Relaxed structures: Pnna SnWO4(110) on Fd-3m C(100)

1 cell of SnWO4(110) on 10 of C(100), with [001] along [011]; the film is strained by +1.1% and −2.7% in the plane and +0.9% along its normal. The learned potential PET-MAD placed the film on the substrate, for up to three pairs of terminations. DFT then relaxed up to 6 Å on each side of the interface, with the rest of the substrate held and the rest of the film rigid, and the same atoms of each slab alone.

The interface (160 C, 20 H, 72 O, 18 Sn and 18 W atoms), relaxed in r2SCAN+rVV10:
288
Lattice="5.0329 0 0 0 12.5823 0 0 0 53.76" pbc="T T F"
H 2.271 1.26 7.328
H 4.787 1.26 7.328
H 2.271 3.776 7.328
H 4.787 3.776 7.328
H 2.271 6.292 7.328
H 4.787 6.292 7.328
H 2.271 8.809 7.328
H 4.787 8.809 7.328
H 2.271 11.325 7.328
H 4.787 11.325 7.328
H 1.155 1.256 8.093
H 3.671 1.256 8.093
H 1.155 3.772 8.093
H 3.671 3.772 8.093
H 1.155 6.288 8.093
H 3.671 6.288 8.093
H 1.155 8.805 8.093
H 3.671 8.805 8.093
H 1.155 11.321 8.093
H 3.671 11.321 8.093
C 0.148 1.259 8.345
C 2.665 1.259 8.345
C 0.148 3.775 8.345
C 2.665 3.775 8.345
C 0.148 6.292 8.345
C 2.665 6.292 8.345
C 0.148 8.808 8.345
C 2.665 8.808 8.345
C 0.148 11.325 8.345
C 2.665 11.325 8.345
C 2.511 0.001 9.18
C 5.028 0.001 9.18
C 2.511 2.517 9.18
C 5.028 2.517 9.18
C 2.511 5.034 9.18
C 5.028 5.034 9.18
C 2.511 7.55 9.18
C 5.028 7.55 9.18
C 2.511 10.066 9.18
C 5.028 10.066 9.18
C 1.256 0 10.079
C 3.773 0 10.079
C 1.256 2.517 10.079
C 3.773 2.517 10.079
C 1.256 5.033 10.079
C 3.773 5.033 10.079
C 1.256 7.55 10.079
C 3.773 7.55 10.079
C 1.256 10.066 10.079
C 3.773 10.066 10.079
C 1.259 1.258 10.963
C 3.775 1.258 10.963
C 1.259 3.775 10.963
C 3.775 3.775 10.963
C 1.259 6.291 10.963
C 3.775 6.291 10.963
C 1.259 8.807 10.963
C 3.775 8.807 10.963
C 1.259 11.324 10.963
C 3.775 11.324 10.963
C 0 1.258 11.851
C 2.516 1.258 11.851
C 0 3.774 11.851
C 2.516 3.774 11.851
C 0 6.291 11.851
C 2.516 6.291 11.851
C 0 8.807 11.851
C 2.516 8.807 11.851
C 0 11.324 11.851
C 2.516 11.324 11.851
C 0 0 12.736
C 2.517 0 12.736
C 0 2.517 12.736
C 2.517 2.517 12.736
C 0 5.033 12.736
C 2.517 5.033 12.736
C 0 7.549 12.736
C 2.517 7.549 12.736
C 0 10.066 12.736
C 2.517 10.066 12.736
C 1.258 0 13.626
C 3.775 0 13.626
C 1.258 2.517 13.626
C 3.775 2.517 13.626
C 1.258 5.033 13.626
C 3.775 5.033 13.626
C 1.258 7.549 13.626
C 3.775 7.549 13.626
C 1.258 10.066 13.626
C 3.775 10.066 13.626
C 1.258 1.258 14.516
C 3.775 1.258 14.516
C 1.258 3.775 14.516
C 3.775 3.775 14.516
C 1.258 6.291 14.516
C 3.775 6.291 14.516
C 1.258 8.808 14.516
C 3.775 8.808 14.516
C 1.258 11.324 14.516
C 3.775 11.324 14.516
C 0 1.258 15.406
C 2.517 1.258 15.406
C 0 3.775 15.406
C 2.517 3.775 15.406
C 0 6.291 15.406
C 2.517 6.291 15.406
C 0 8.808 15.406
C 2.517 8.808 15.406
C 0 11.324 15.406
C 2.517 11.324 15.406
C 0 0 16.295
C 2.517 0 16.295
C 0 2.517 16.295
C 2.517 2.517 16.295
C 0 5.033 16.295
C 2.517 5.033 16.295
C 0 7.549 16.295
C 2.517 7.549 16.295
C 0 10.066 16.295
C 2.517 10.066 16.295
C 1.258 0 17.185
C 3.775 0 17.185
C 1.258 2.517 17.185
C 3.775 2.517 17.185
C 1.258 5.033 17.185
C 3.775 5.033 17.185
C 1.258 7.549 17.185
C 3.775 7.549 17.185
C 1.258 10.066 17.185
C 3.775 10.066 17.185
C 1.25 1.257 18.07
C 3.788 1.257 18.069
C 1.245 3.779 18.072
C 3.795 3.779 18.068
C 1.245 6.295 18.073
C 3.786 6.296 18.075
C 1.244 8.809 18.082
C 3.783 8.804 18.084
C 1.25 11.316 18.072
C 3.789 11.318 18.072
C 2.52 1.25 18.895
C 2.524 3.782 18.891
C 2.508 6.303 18.91
C 2.503 8.812 18.936
C 2.522 11.309 18.903
C 0.001 1.254 19.023
C 0.002 3.778 19.03
C 0 6.294 19.03
C 5.029 8.809 19.034
C 0.003 11.314 19.025
C 2.524 2.521 19.716
C 2.536 5.053 19.733
C 2.519 12.552 19.734
C 2.529 7.55 19.773
C 2.526 10.068 19.783
C 0.001 12.576 19.949
C 0.004 2.517 19.966
C 0.003 5.035 19.966
C 5.015 7.554 19.968
C 0.001 10.058 19.972
C 1.358 12.563 20.744
C 3.673 12.567 20.749
C 1.354 2.524 20.762
C 3.688 2.524 20.767
C 1.336 5.054 20.774
C 3.694 5.051 20.771
C 3.672 7.563 20.752
C 1.355 10.057 20.78
C 3.685 10.053 20.808
C 1.271 7.556 20.867
C 1.828 1.258 21.419
C 3.21 1.255 21.426
C 1.834 3.786 21.438
C 1.734 6.297 21.442
C 3.214 3.788 21.462
C 1.726 8.805 21.548
C 3.31 6.315 21.558
C 3.347 8.768 21.642
C 1.64 11.329 21.615
C 3.341 11.329 21.61
O 3.837 6.434 22.832
Sn 4.947 11.543 23.104
O 1.2 2.019 23.687
W 4.327 8.002 23.817
O 3.608 0.646 23.895
O 4.853 9.758 24.098
O 0.709 7.152 24.454
O 1.181 12.058 24.593
W 2.158 1.15 24.82
O 3.119 7.922 25.128
O 2.572 5.364 25.458
Sn 4.253 4.096 25.619
Sn 1.932 10.37 25.785
O 2.81 2.538 25.916
O 0.552 1.142 26.381
W 1.905 6.759 26.411
O 3.038 12.48 26.364
O 1.101 8.459 26.763
O 0.261 11.02 26.968
O 0.544 5.833 27.196
W 4.521 0.116 27.368
O 3.067 6.764 27.763
O 3.779 4.222 27.869
Sn 2.155 2.815 28.139
Sn 4.637 9.149 28.139
O 3.778 1.458 28.476
O 3.311 11.442 28.656
W 4.481 5.576 29.005
O 0.747 12.497 28.988
O 0.229 7.235 29.402
O 1.211 9.854 29.437
W 1.985 11.514 29.838
O 0.692 4.597 29.85
O 3.208 5.622 30.282
O 2.737 3.085 30.441
Sn 4.358 1.673 30.681
Sn 1.839 7.96 30.688
O 2.735 0.26 30.934
O 3.213 10.307 31.087
W 1.989 4.411 31.538
O 0.693 11.328 31.52
O 1.212 6.073 31.937
O 0.228 8.69 31.971
O 0.746 3.431 32.384
W 4.484 10.347 32.371
O 3.26 4.457 32.818
O 3.736 1.92 32.974
Sn 2.115 0.51 33.214
Sn 4.635 6.793 33.224
O 3.735 11.676 33.467
O 3.258 9.142 33.623
W 4.481 3.245 34.072
O 0.747 10.166 34.055
O 0.229 4.904 34.469
O 1.211 7.523 34.504
O 0.692 2.265 34.918
W 1.985 9.183 34.905
O 3.208 3.291 35.349
O 2.737 0.754 35.508
Sn 4.358 11.924 35.748
Sn 1.839 5.628 35.755
O 2.735 10.511 36.001
O 3.213 7.975 36.155
W 1.989 2.079 36.605
O 0.693 8.997 36.587
O 1.212 3.741 37.004
O 0.228 6.359 37.038
W 4.484 8.016 37.438
O 0.746 1.1 37.451
O 3.26 2.126 37.885
O 3.736 12.171 38.041
Sn 4.635 4.462 38.291
Sn 2.115 10.761 38.281
O 3.735 9.344 38.534
O 3.258 6.811 38.69
W 4.481 0.914 39.139
O 0.747 7.834 39.122
O 0.229 2.573 39.536
O 1.211 5.192 39.572
W 1.985 6.851 39.972
O 0.692 12.516 39.985
O 3.181 0.996 40.373
O 2.767 11.013 40.491
Sn 4.417 9.697 40.776
Sn 1.817 3.16 40.899
O 2.741 8.224 41.044
O 3.321 5.684 41.201
O 0.738 6.761 41.71
W 2.046 12.279 41.708
O 1.212 1.344 42.189
O 0.42 4.152 42.303
W 4.53 5.698 42.509
O 0.986 11.171 42.566
O 3.438 12.367 42.824
O 3.732 9.805 42.905
Sn 2.094 8.508 43.076
O 3.222 4.457 43.557
O 3.737 7.082 43.651
Sn 4.737 1.667 43.784
O 0.651 5.771 44.4
W 4.274 10.897 44.394
W 1.935 4.5 44.8
O 0.126 12.438 44.792
O 1.277 2.872 45.005
O 0.065 9.497 45.222
O 2.804 10.979 45.249
Sn 4.613 7.428 45.601
O 2.656 5.063 46.261

The slab of Fd-3m C(100) alone (160 C and 20 H atoms), relaxed in r2SCAN+rVV10:
180
Lattice="5.0329 0 0 0 12.5823 0 0 0 28" pbc="T T F"
H 2.271 1.26 6.94
H 4.787 1.26 6.94
H 2.271 3.776 6.94
H 4.787 3.776 6.94
H 2.271 6.292 6.94
H 4.787 6.292 6.94
H 2.271 8.809 6.94
H 4.787 8.809 6.94
H 2.271 11.325 6.94
H 4.787 11.325 6.94
H 1.155 1.256 7.705
H 3.671 1.256 7.705
H 1.155 3.772 7.705
H 3.671 3.772 7.705
H 1.155 6.288 7.705
H 3.671 6.288 7.705
H 1.155 8.805 7.705
H 3.671 8.805 7.705
H 1.155 11.321 7.705
H 3.671 11.321 7.705
C 0.148 1.259 7.958
C 2.665 1.259 7.958
C 0.148 3.775 7.958
C 2.665 3.775 7.958
C 0.148 6.292 7.958
C 2.665 6.292 7.958
C 0.148 8.808 7.958
C 2.665 8.808 7.958
C 0.148 11.325 7.958
C 2.665 11.325 7.958
C 2.511 0.001 8.793
C 5.028 0.001 8.793
C 2.511 2.517 8.793
C 5.028 2.517 8.793
C 2.511 5.034 8.793
C 5.028 5.034 8.793
C 2.511 7.55 8.793
C 5.028 7.55 8.793
C 2.511 10.066 8.793
C 5.028 10.066 8.793
C 1.256 0 9.692
C 3.773 0 9.692
C 1.256 2.517 9.692
C 3.773 2.517 9.692
C 1.256 5.033 9.692
C 3.773 5.033 9.692
C 1.256 7.55 9.692
C 3.773 7.55 9.692
C 1.256 10.066 9.692
C 3.773 10.066 9.692
C 1.259 1.258 10.575
C 3.775 1.258 10.575
C 1.259 3.775 10.575
C 3.775 3.775 10.575
C 1.259 6.291 10.575
C 3.775 6.291 10.575
C 1.259 8.807 10.575
C 3.775 8.807 10.575
C 1.259 11.324 10.575
C 3.775 11.324 10.575
C 0 1.258 11.463
C 2.516 1.258 11.463
C 0 3.774 11.463
C 2.516 3.774 11.463
C 0 6.291 11.463
C 2.516 6.291 11.463
C 0 8.807 11.463
C 2.516 8.807 11.463
C 0 11.324 11.463
C 2.516 11.324 11.463
C 0 0 12.349
C 2.517 0 12.349
C 0 2.517 12.349
C 2.517 2.517 12.349
C 0 5.033 12.349
C 2.517 5.033 12.349
C 0 7.549 12.349
C 2.517 7.549 12.349
C 0 10.066 12.349
C 2.517 10.066 12.349
C 1.258 0 13.238
C 3.775 0 13.238
C 1.258 2.517 13.238
C 3.775 2.517 13.238
C 1.258 5.033 13.238
C 3.775 5.033 13.238
C 1.258 7.549 13.238
C 3.775 7.549 13.238
C 1.258 10.066 13.238
C 3.775 10.066 13.238
C 1.258 1.258 14.128
C 3.775 1.258 14.128
C 1.258 3.775 14.128
C 3.775 3.775 14.128
C 1.258 6.291 14.128
C 3.775 6.291 14.128
C 1.258 8.808 14.128
C 3.775 8.808 14.128
C 1.258 11.324 14.128
C 3.775 11.324 14.128
C 0 1.258 15.018
C 2.517 1.258 15.018
C 0 3.775 15.018
C 2.517 3.775 15.018
C 0 6.291 15.018
C 2.517 6.291 15.018
C 0 8.808 15.018
C 2.517 8.808 15.018
C 0 11.324 15.018
C 2.517 11.324 15.018
C 0 0 15.907
C 2.517 0 15.907
C 0 2.517 15.907
C 2.517 2.517 15.907
C 0 5.033 15.907
C 2.517 5.033 15.907
C 0 7.549 15.907
C 2.517 7.549 15.907
C 0 10.066 15.907
C 2.517 10.066 15.907
C 1.258 0 16.797
C 3.775 0 16.797
C 1.258 2.517 16.797
C 3.775 2.517 16.797
C 1.258 5.033 16.797
C 3.775 5.033 16.797
C 1.258 7.549 16.797
C 3.775 7.549 16.797
C 1.258 10.066 16.797
C 3.775 10.066 16.797
C 1.244 1.259 17.687
C 3.79 1.258 17.684
C 1.246 3.775 17.686
C 3.793 3.774 17.687
C 1.244 6.29 17.686
C 3.791 6.292 17.685
C 1.244 8.807 17.683
C 3.786 8.807 17.687
C 1.244 11.324 17.686
C 3.787 11.325 17.684
C 2.519 1.259 18.506
C 2.519 3.775 18.507
C 2.518 6.293 18.506
C 2.513 8.808 18.509
C 2.516 11.325 18.506
C 5.032 1.261 18.655
C 0.004 3.776 18.656
C 0.001 6.29 18.654
C 0.001 8.806 18.652
C 5.031 11.324 18.653
C 2.515 0 19.341
C 2.516 2.516 19.342
C 2.517 5.034 19.341
C 2.521 7.55 19.343
C 2.515 10.068 19.342
C 5.032 0.001 19.601
C 0 2.519 19.603
C 0.002 5.033 19.602
C 0.002 7.548 19.6
C 0 10.065 19.6
C 1.351 2.516 20.404
C 3.682 2.518 20.403
C 1.351 5.037 20.402
C 3.683 5.035 20.403
C 1.352 7.55 20.401
C 3.687 7.552 20.404
C 1.35 10.065 20.407
C 3.682 10.064 20.404
C 1.351 12.581 20.404
C 3.68 12.58 20.403
C 1.831 1.258 21.082
C 3.206 1.258 21.082
C 1.828 3.777 21.079
C 3.203 3.777 21.08
C 1.832 6.293 21.083
C 3.207 6.294 21.083
C 1.828 8.806 21.086
C 3.203 8.807 21.085
C 1.83 11.324 21.086
C 3.205 11.322 21.085

The strained slab of Pnna SnWO4(110) alone (72 O, 18 Sn and 18 W atoms), relaxed in r2SCAN+rVV10:
108
Lattice="5.0329 0 0 0 12.5823 0 0 0 38.4" pbc="T T F"
O 3.916 7.529 7.423
Sn 4.661 11.686 7.755
O 1.155 2.093 8.342
O 3.527 0.703 8.534
O 0.161 9.599 8.9
W 4.573 7.873 8.958
O 1.159 12.021 9.069
O 0.783 6.644 9.345
W 2.031 1.145 9.461
O 3.222 7.814 10.156
O 2.733 5.24 10.273
Sn 1.802 10.249 10.336
Sn 4.334 3.892 10.474
O 2.712 2.441 10.626
O 0.532 0.979 11.024
O 3.043 12.405 10.985
W 1.934 6.58 11.188
O 1.016 8.276 11.406
O 0.227 10.881 11.619
O 0.562 5.618 11.955
W 4.473 12.549 12.035
O 3.753 4.041 12.628
O 3.04 6.62 12.602
Sn 2.121 2.648 12.895
Sn 4.626 8.994 12.871
O 3.775 1.313 13.16
O 3.291 11.32 13.339
W 4.478 5.425 13.724
O 0.743 12.346 13.707
O 0.226 7.084 14.121
O 1.207 9.703 14.156
O 0.689 4.445 14.569
W 1.982 11.363 14.557
O 3.204 5.471 15.001
O 2.734 2.934 15.16
Sn 4.354 1.522 15.399
Sn 1.835 7.809 15.407
O 2.731 0.109 15.653
O 3.21 10.155 15.806
O 0.69 11.177 16.239
W 1.985 4.259 16.257
O 1.208 5.921 16.656
O 0.225 8.539 16.69
O 0.743 3.28 17.102
W 4.48 10.196 17.089
O 3.257 4.306 17.537
O 3.733 1.768 17.692
Sn 2.111 0.358 17.933
Sn 4.631 6.642 17.943
O 3.732 11.524 18.186
O 3.255 8.991 18.342
W 4.478 3.094 18.791
O 0.743 10.014 18.774
O 0.226 4.753 19.188
O 1.207 7.372 19.223
O 0.689 2.114 19.636
W 1.982 9.031 19.624
O 3.204 3.139 20.068
O 2.734 0.603 20.227
Sn 1.835 5.477 20.474
Sn 4.354 11.773 20.467
O 2.731 10.36 20.72
O 3.21 7.824 20.873
W 1.985 1.928 21.324
O 0.69 8.846 21.306
O 1.208 3.59 21.723
O 0.225 6.207 21.757
O 0.743 0.949 22.169
W 4.48 7.865 22.157
O 3.257 1.975 22.604
O 3.733 12.019 22.759
Sn 4.631 4.31 23.01
Sn 2.111 10.609 23
O 3.732 9.193 23.253
O 3.255 6.659 23.409
O 0.743 7.683 23.841
W 4.478 0.762 23.858
O 0.226 2.421 24.255
O 1.207 5.041 24.29
W 1.982 6.7 24.691
O 0.689 12.365 24.703
O 3.177 0.845 25.091
O 2.763 10.862 25.209
Sn 4.414 9.545 25.494
Sn 1.813 3.009 25.617
O 2.738 8.073 25.762
O 3.318 5.533 25.92
O 0.734 6.61 26.428
W 2.043 12.127 26.427
O 1.209 1.193 26.907
O 0.416 4.001 27.022
W 4.527 5.547 27.227
O 0.983 11.019 27.284
O 3.435 12.216 27.543
O 3.728 9.654 27.623
Sn 2.09 8.357 27.794
O 3.219 4.306 28.275
O 3.733 6.93 28.37
Sn 4.733 1.516 28.503
O 0.648 5.62 29.119
W 4.27 10.745 29.112
W 1.931 4.348 29.519
O 0.122 12.287 29.511
O 1.274 2.721 29.723
O 0.061 9.346 29.94
O 2.8 10.828 29.968
Sn 4.61 7.277 30.32
O 2.652 4.912 30.979

The interface (160 C, 20 H, 72 O, 18 Sn and 18 W atoms), relaxed in r2SCAN+rVV10:
288
Lattice="5.0329 0 0 0 12.5823 0 0 0 53.76" pbc="T T F"
H 2.271 1.26 6.893
H 4.787 1.26 6.893
H 2.271 3.776 6.893
H 4.787 3.776 6.893
H 2.271 6.292 6.893
H 4.787 6.292 6.893
H 2.271 8.809 6.893
H 4.787 8.809 6.893
H 2.271 11.325 6.893
H 4.787 11.325 6.893
H 1.155 1.256 7.658
H 3.671 1.256 7.658
H 1.155 3.772 7.658
H 3.671 3.772 7.658
H 1.155 6.288 7.658
H 3.671 6.288 7.658
H 1.155 8.805 7.658
H 3.671 8.805 7.658
H 1.155 11.321 7.658
H 3.671 11.321 7.658
C 0.148 1.259 7.91
C 2.665 1.259 7.91
C 0.148 3.775 7.91
C 2.665 3.775 7.91
C 0.148 6.292 7.91
C 2.665 6.292 7.91
C 0.148 8.808 7.91
C 2.665 8.808 7.91
C 0.148 11.325 7.91
C 2.665 11.325 7.91
C 2.511 0.001 8.745
C 5.028 0.001 8.745
C 2.511 2.517 8.745
C 5.028 2.517 8.745
C 2.511 5.034 8.745
C 5.028 5.034 8.745
C 2.511 7.55 8.745
C 5.028 7.55 8.745
C 2.511 10.066 8.745
C 5.028 10.066 8.745
C 1.256 0 9.645
C 3.773 0 9.645
C 1.256 2.517 9.645
C 3.773 2.517 9.645
C 1.256 5.033 9.645
C 3.773 5.033 9.645
C 1.256 7.55 9.645
C 3.773 7.55 9.645
C 1.256 10.066 9.645
C 3.773 10.066 9.645
C 1.259 1.258 10.528
C 3.775 1.258 10.528
C 1.259 3.775 10.528
C 3.775 3.775 10.528
C 1.259 6.291 10.528
C 3.775 6.291 10.528
C 1.259 8.807 10.528
C 3.775 8.807 10.528
C 1.259 11.324 10.528
C 3.775 11.324 10.528
C 0 1.258 11.416
C 2.516 1.258 11.416
C 0 3.774 11.416
C 2.516 3.774 11.416
C 0 6.291 11.416
C 2.516 6.291 11.416
C 0 8.807 11.416
C 2.516 8.807 11.416
C 0 11.324 11.416
C 2.516 11.324 11.416
C 0 0 12.301
C 2.517 0 12.301
C 0 2.517 12.301
C 2.517 2.517 12.301
C 0 5.033 12.301
C 2.517 5.033 12.301
C 0 7.549 12.301
C 2.517 7.549 12.301
C 0 10.066 12.301
C 2.517 10.066 12.301
C 1.258 0 13.191
C 3.775 0 13.191
C 1.258 2.517 13.191
C 3.775 2.517 13.191
C 1.258 5.033 13.191
C 3.775 5.033 13.191
C 1.258 7.549 13.191
C 3.775 7.549 13.191
C 1.258 10.066 13.191
C 3.775 10.066 13.191
C 1.258 1.258 14.081
C 3.775 1.258 14.081
C 1.258 3.775 14.081
C 3.775 3.775 14.081
C 1.258 6.291 14.081
C 3.775 6.291 14.081
C 1.258 8.808 14.081
C 3.775 8.808 14.081
C 1.258 11.324 14.081
C 3.775 11.324 14.081
C 0 1.258 14.971
C 2.517 1.258 14.971
C 0 3.775 14.971
C 2.517 3.775 14.971
C 0 6.291 14.971
C 2.517 6.291 14.971
C 0 8.808 14.971
C 2.517 8.808 14.971
C 0 11.324 14.971
C 2.517 11.324 14.971
C 0 0 15.86
C 2.517 0 15.86
C 0 2.517 15.86
C 2.517 2.517 15.86
C 0 5.033 15.86
C 2.517 5.033 15.86
C 0 7.549 15.86
C 2.517 7.549 15.86
C 0 10.066 15.86
C 2.517 10.066 15.86
C 1.258 0 16.75
C 3.775 0 16.75
C 1.258 2.517 16.75
C 3.775 2.517 16.75
C 1.258 5.033 16.75
C 3.775 5.033 16.75
C 1.258 7.549 16.75
C 3.775 7.549 16.75
C 1.258 10.066 16.75
C 3.775 10.066 16.75
C 1.272 1.258 17.637
C 3.762 1.259 17.638
C 1.263 3.781 17.638
C 3.773 3.778 17.638
C 1.264 6.288 17.64
C 3.764 6.289 17.639
C 1.262 8.807 17.64
C 3.766 8.805 17.64
C 1.271 11.324 17.641
C 3.759 11.324 17.641
C 0.004 1.27 18.467
C 0.004 3.804 18.504
C 5.03 6.275 18.498
C 5.03 8.779 18.498
C 5.031 11.32 18.464
C 2.516 1.257 18.595
C 2.521 3.757 18.551
C 2.513 6.288 18.559
C 2.51 8.828 18.564
C 2.513 11.326 18.611
C 5.026 0.006 19.297
C 0.009 2.546 19.309
C 5.031 10.054 19.302
C 2.52 4.973 19.445
C 0.002 5.091 19.423
C 5.027 7.456 19.392
C 2.502 7.613 19.45
C 2.514 0.006 19.548
C 2.524 2.512 19.51
C 2.51 10.065 19.548
C 1.176 2.542 20.336
C 3.884 2.541 20.303
C 1.256 5.012 20.341
C 3.768 7.536 20.331
C 1.164 0.005 20.353
C 3.861 0.01 20.354
C 3.787 5.026 20.359
C 1.235 7.525 20.356
C 1.159 10.056 20.36
C 3.861 10.061 20.355
C 0.701 1.274 21.023
C 4.323 1.279 21.038
C 0.686 8.776 21.037
C 4.331 8.781 21.01
C 0.68 11.325 21.028
C 4.336 11.328 21.034
C 0.876 3.783 21.18
C 4.171 3.775 21.159
C 1.642 6.264 21.179
C 3.358 6.313 21.177
O 1.244 6.211 22.487
O 3.735 6.483 22.487
Sn 2.689 3.135 22.761
O 4.435 4.311 23.752
W 4.947 5.985 23.826
O 0.755 10.877 24.26
Sn 2.038 9.041 24.437
O 0.5 7.688 24.713
O 1.301 5.185 24.989
O 4.229 0.626 25.343
O 3.683 6.166 25.358
W 4.969 11.633 25.645
O 3.243 3.473 25.868
O 3.683 10.491 26.163
W 2.524 5.079 26.297
O 1.595 9.307 26.68
Sn 2.743 1.675 26.813
O 1.155 11.89 26.915
Sn 0.067 7.752 27.023
O 1.753 6.458 27.371
O 1.282 3.878 27.512
O 3.835 4.94 27.907
W 2.454 10.511 27.929
O 3.373 12.081 28.214
O 4.244 2.206 28.295
W 5.02 3.874 28.764
O 3.601 9.436 28.775
O 1.181 10.573 29.201
O 0.71 8.036 29.36
Sn 4.844 0.328 29.607
Sn 2.33 6.624 29.599
O 0.707 5.211 29.853
O 1.186 2.675 30.006
O 3.698 3.697 30.439
W 4.994 9.361 30.457
O 3.234 1.058 30.89
O 4.217 11.024 30.856
W 2.456 2.716 31.289
O 3.752 8.382 31.302
O 1.233 9.408 31.737
O 1.709 6.87 31.892
Sn 0.087 5.46 32.133
Sn 2.607 11.744 32.143
O 1.708 4.044 32.386
O 1.231 1.51 32.542
O 3.752 2.534 32.974
W 2.454 8.196 32.99
O 3.234 9.855 33.388
O 4.216 12.474 33.423
W 4.991 1.551 33.824
O 3.698 7.216 33.836
O 1.181 8.242 34.268
O 0.71 5.705 34.427
Sn 2.33 4.293 34.666
Sn 4.844 10.579 34.674
O 0.707 2.88 34.92
O 1.186 0.344 35.073
O 3.698 1.365 35.506
W 4.994 7.03 35.524
O 4.217 8.692 35.923
O 3.234 11.309 35.957
W 2.456 0.384 36.356
O 3.752 6.051 36.369
O 1.233 7.077 36.804
O 1.709 4.539 36.959
Sn 0.087 3.129 37.2
Sn 2.607 9.412 37.21
O 1.708 1.713 37.453
O 1.231 11.761 37.609
O 3.752 0.203 38.041
W 2.454 5.865 38.058
O 3.234 7.524 38.455
O 4.216 10.143 38.49
O 3.698 4.885 38.903
W 4.991 11.802 38.891
O 1.181 5.91 39.335
O 0.71 3.374 39.494
Sn 2.33 1.962 39.734
Sn 4.844 8.248 39.741
O 0.707 0.548 39.987
O 1.186 10.595 40.14
W 0.011 4.681 40.633
O 3.626 11.711 40.572
O 4.248 6.346 41.066
O 3.363 9.062 41.103
W 2.465 10.635 41.394
O 3.882 3.628 41.497
O 1.359 4.747 41.815
O 1.723 2.181 42.031
Sn 0.07 0.845 42.335
O 1.161 9.252 42.406
Sn 2.746 6.808 42.553
O 1.606 11.847 42.622
W 2.502 3.455 43.191
O 3.659 10.602 43.184
O 3.316 5.043 43.569
W 4.971 9.472 43.674
O 4.27 7.882 43.989
O 3.597 2.311 44.059
O 1.212 3.622 44.431
O 0.609 0.878 44.551
Sn 2.136 12.036 44.806
O 0.74 10.215 45.067
W 4.809 2.127 45.815
O 3.915 3.703 46.203
Sn 2.013 4.464 46.417
O 3.952 0.981 46.744
O 1.242 2.513 46.799

The strained slab of Pnna SnWO4(110) alone (72 O, 18 Sn and 18 W atoms), relaxed in r2SCAN+rVV10:
108
Lattice="5.0329 0 0 0 12.5823 0 0 0 38.4" pbc="T T F"
O 1.247 6.079 7.077
O 3.97 7.618 7.143
Sn 2.014 4.141 7.472
O 3.908 4.893 7.682
W 4.815 6.463 8.07
O 0.758 10.953 8.806
Sn 2.14 9.127 9.068
O 0.625 7.701 9.334
O 1.241 4.963 9.437
O 3.618 6.266 9.82
O 4.277 0.694 9.876
W 4.989 11.696 10.2
O 3.317 3.529 10.307
W 2.523 5.125 10.697
O 3.686 10.553 10.701
O 1.617 9.325 11.25
Sn 2.769 1.776 11.339
O 1.185 11.926 11.465
Sn 0.084 7.751 11.553
O 1.735 6.409 11.843
O 1.365 3.851 12.057
O 3.901 4.955 12.371
W 2.486 10.544 12.474
O 4.268 2.238 12.811
O 3.395 12.117 12.759
W 0.025 3.905 13.255
O 3.637 9.463 13.306
O 1.204 10.585 13.729
O 0.733 8.048 13.888
Sn 4.867 0.34 14.135
Sn 2.353 6.636 14.128
O 0.73 5.223 14.381
O 1.209 2.687 14.534
O 3.722 3.708 14.967
W 5.017 9.373 14.985
O 3.257 1.07 15.418
O 4.24 11.035 15.384
W 2.479 2.728 15.817
O 3.775 8.394 15.83
O 1.256 9.42 16.265
O 1.732 6.882 16.42
Sn 0.11 5.472 16.661
Sn 2.63 11.755 16.671
O 1.731 4.056 16.914
O 1.254 1.522 17.07
O 3.775 2.546 17.502
W 2.477 8.208 17.519
O 3.257 9.867 17.916
O 4.239 12.486 17.951
W 5.014 1.563 18.352
O 3.721 7.228 18.364
O 1.204 8.254 18.796
O 0.733 5.717 18.955
Sn 2.353 4.305 19.195
Sn 4.867 10.591 19.202
O 0.73 2.891 19.448
O 1.209 0.356 19.601
O 3.722 1.377 20.034
W 5.017 7.042 20.052
O 4.24 8.704 20.451
O 3.257 11.321 20.485
W 2.479 0.396 20.885
O 3.775 6.062 20.898
O 1.256 7.089 21.332
O 1.732 4.551 21.487
Sn 0.11 3.141 21.728
Sn 2.63 9.424 21.738
O 1.731 1.725 21.981
O 1.254 11.773 22.137
O 3.775 0.215 22.569
W 2.477 5.877 22.586
O 3.257 7.535 22.983
O 4.239 10.155 23.018
O 3.721 4.897 23.431
W 5.014 11.814 23.419
O 1.204 5.922 23.863
O 0.733 3.386 24.022
Sn 2.353 1.973 24.262
Sn 4.867 8.26 24.269
O 0.73 0.56 24.515
O 1.209 10.607 24.668
O 3.649 11.723 25.1
W 0.034 4.692 25.162
O 4.271 6.358 25.595
O 3.386 9.073 25.631
W 2.488 10.647 25.922
O 3.905 3.64 26.025
O 1.382 4.759 26.343
O 1.746 2.193 26.559
Sn 0.093 0.857 26.863
O 1.184 9.263 26.934
Sn 2.769 6.82 27.081
O 1.629 11.858 27.15
W 2.525 3.467 27.719
O 3.682 10.614 27.712
O 3.339 5.054 28.097
W 4.994 9.483 28.203
O 4.293 7.894 28.518
O 3.62 2.323 28.587
O 1.235 3.634 28.959
O 0.632 0.89 29.079
Sn 2.159 12.047 29.335
O 0.763 10.226 29.595
W 4.833 2.139 30.343
O 3.938 3.715 30.732
Sn 2.036 4.475 30.945
O 3.975 0.993 31.272
O 1.265 2.524 31.327
